Relaxed structures from a DFT study of these cases:
- solid Rh(C7H9O2)3 (C7H9O2 has SMILES CC(=O)C1=C([O-])CCC1); molecular crystal, 4 formula units per primitive cell, hypothetical packing copied from the Al analogue
- gaseous Rh(C7H9O2)3 (C7H9O2 has SMILES CC(=O)C1=C([O-])CCC1); 4 formula units per primitive cell, hypothetical packing copied from the Al analogue

They can include metastable forms, forms that only their symmetry keeps from distorting, and reference structures, such as a clean host or a free molecule. Many lattices were held, and may come from another functional.

The crystal (Rh(C7H9O2)3), relaxed in rev-vdW-DF2 with the lattice free:
{"group": "P2_1/c", "cell": {"a": 8.194, "b": 15.504, "c": 14.993, "beta": 93.16}, "sites": [["C", "4e", 0.0216, 0.6506, 0.057], ["C", "4e", 0.069, 0.6459, 0.8216], ["C", "4e", 0.0943, 0.1637, 0.661], ["C", "4e", 0.1208, 0.649, 0.1443], ["C", "4e", 0.1218, 0.5539, 0.811], ["C", "4e", 0.1318, 0.0958, 0.917], ["C", "4e", 0.1543, 0.2433, 0.6319], ["C", "4e", 0.1646, 0.0002, 0.9213], ["C", "4e", 0.2272, 0.0958, 0.6572], ["C", "4e", 0.2454, 0.5357, 0.4977], ["C", "4e", 0.2782, 0.6239, 0.5123], ["C", "4e", 0.29, 0.6351, 0.1437], ["C", "4e", 0.3073, 0.0159, 0.0788], ["C", "4e", 0.3288, 0.234, 0.6055], ["C", "4e", 0.3602, 0.6377, 0.6042], ["C", "4e", 0.3799, 0.6187, 0.0594], ["C", "4e", 0.3847, 0.15, 0.652], ["C", "4e", 0.4027, 0.6393, 0.2178], ["C", "4e", 0.4239, 0.5474, 0.6299], ["C", "4e", 0.4244, 0.1304, 0.3123], ["C", "4e", 0.4502, 0.0873, 0.4043], ["H", "4e", 0.0271, 0.5877, 0.0227], ["H", "4e", 0.0337, 0.1101, 0.8662], ["H", "4e", 0.0475, 0.5201, 0.7582], ["H", "4e", 0.0723, 0.699, 0.0123], ["H", "4e", 0.1004, 0.1214, 0.9823], ["H", "4e", 0.1049, 0.518, 0.8735], ["H", "4e", 0.1062, 0.1661, 0.4314], ["H", "4e", 0.2057, 0.0363, 0.1195], ["H", "4e", 0.208, 0.0548, 0.5967], ["H", "4e", 0.2319, 0.0513, 0.7147], ["H", "4e", 0.2427, 0.1301, 0.8974], ["H", "4e", 0.2514, 0.5517, 0.7964], ["H", "4e", 0.2686, 0.6614, 0.65], ["H", "4e", 0.3186, 0.5701, 0.0154], ["H", "4e", 0.3272, 0.2282, 0.5317], ["H", "4e", 0.3432, 0.0954, 0.2638], ["H", "4e", 0.3525, 0.1017, 0.4497], ["H", "4e", 0.3717, 0.1961, 0.3177], ["H", "4e", 0.372, 0.0753, 0.061], ["H", "4e", 0.3883, 0.6781, 0.0189], ["H", "4e", 0.4053, 0.2099, 0.1241], ["H", "4e", 0.4323, 0.5363, 0.7025], ["H", "4e", 0.4345, 0.1654, 0.72], ["H", "4e", 0.4527, 0.0386, 0.8939], ["H", "4e", 0.4533, 0.0168, 0.3955], ["H", "4e", 0.4555, 0.6878, 0.6028], ["H", "4e", 0.4824, 0.1173, 0.6176], ["O", "4e", 0.0388, 0.6622, 0.2141], ["O", "4e", 0.0802, 0.1841, 0.1215], ["O", "4e", 0.117, 0.5424, 0.3502], ["O", "4e", 0.1842, 0.7026, 0.8165], ["O", "4e", 0.246, 0.6892, 0.4615], ["O", "4e", 0.3776, 0.6515, 0.3006], ["Rh", "4e", 0.1474, 0.6708, 0.337]]}

A free molecule (21 C, 27 H, 6 O and 1 Rh atoms), relaxed in rev-vdW-DF2:
55
pbc="F F F"
H -3.593 -2.485 -0.49
H -4.76 -1.191 -0.056
H -4.134 -2.266 1.206
H 3.943 2.004 0.465
H 3.427 3.583 -0.215
H 4.156 2.367 -1.278
H 1.474 -4.048 -2.376
H 3.044 -3.249 -2.185
H 1.785 -2.502 -3.225
H -2.762 3.17 2.036
H -1.703 2.625 3.355
H -1.163 3.667 -2.737
H -1.096 2.318 -3.89
H 0.892 -2.98 3.366
H 2.565 -2.527 2.978
H -4.621 -0.304 2.582
H -4.886 1.065 1.489
H 2.808 3.552 -2.932
H 1.657 4.577 -2.058
H 2.093 -4.912 -0.171
H 3.445 -3.939 0.433
H -4.464 2.264 3.566
H -3.343 1.002 4.129
H 0.588 4.516 -4.245
H 1.182 2.868 -4.549
H 2.686 -4.944 2.518
H 0.998 -4.962 1.957
O -1.647 -1.084 -0.167
O 1.797 0.948 0.101
O 0.812 -1.203 -1.43
O -0.693 1.38 1.246
O -0.691 1.117 -1.562
O 0.585 -1.065 1.557
C -2.711 -0.804 0.504
C 2.133 1.919 -0.677
C 1.424 -2.294 -1.123
C -1.891 1.253 1.679
C 0.043 2.04 -2.059
C 1.205 -2.169 1.372
C -2.86 0.271 1.394
C 1.346 2.449 -1.712
C 1.61 -2.793 0.176
C -3.866 -1.746 0.272
C 3.497 2.5 -0.405
C 1.965 -3.064 -2.301
C -2.458 2.287 2.63
C -0.494 2.905 -3.181
C 1.647 -2.989 2.566
C -4.137 0.587 2.151
C 1.762 3.612 -2.593
C 2.347 -4.079 0.503
C -3.671 1.573 3.245
C 0.771 3.538 -3.777
C 1.929 -4.372 1.961
Rh 0.026 0.016 -0.041

A free molecule (21 C, 27 H, 6 O and 1 Rh atoms), relaxed in rev-vdW-DF2:
55
pbc="F F F"
H -0.068 -2.326 3.722
H -0.59 -3.86 2.951
H -1.807 -2.745 3.594
H 1.868 2.708 -3.695
H 0.1 2.845 -3.428
H 0.763 1.676 -4.618
H 2.47 2.656 3.314
H 2.512 3.8 1.962
H 3.382 2.234 1.831
H -2.311 -3.535 -1.99
H -3.501 -2.216 -1.992
H 2.625 -2.825 -2.711
H 3.74 -2.365 -1.407
H -3.278 2.402 2.144
H -2.651 3.703 1.111
H -3.173 -3.813 1.884
H -2.086 -4.707 0.808
H 3.361 0.815 -4.133
H 2.365 -0.538 -4.695
H 0.355 3.825 3.712
H -0.036 4.751 2.253
H -4.062 -4.576 -0.609
H -4.515 -2.999 0.077
H 4.383 -1.74 -4.05
H 4.72 -0.582 -2.743
H -2.225 4.704 3.32
H -1.905 3.104 4.028
O -0.094 -1.078 1.649
O 0.15 1.275 -1.587
O 1.493 1.053 0.885
O -1.314 -1.026 -1.087
O 1.46 -1.25 -0.644
O -1.494 1.15 0.633
C -0.887 -2.088 1.756
C 0.99 1.105 -2.549
C 1.254 2.076 1.63
C -1.897 -2.025 -0.538
C 2.077 -1.005 -1.739
C -1.245 2.127 1.421
C -1.76 -2.554 0.76
C 1.923 0.061 -2.647
C -0.016 2.597 1.925
C -0.83 -2.794 3.087
C 0.921 2.148 -3.635
C 2.481 2.728 2.214
C -2.885 -2.849 -1.338
C 3.136 -1.966 -2.235
C -2.381 2.997 1.919
C -2.661 -3.765 0.909
C 2.884 -0.123 -3.808
C -0.261 3.813 2.799
C -3.663 -3.614 -0.257
C 3.918 -1.132 -3.261
C -1.768 3.723 3.126
Rh 0.032 0.02 -0.026
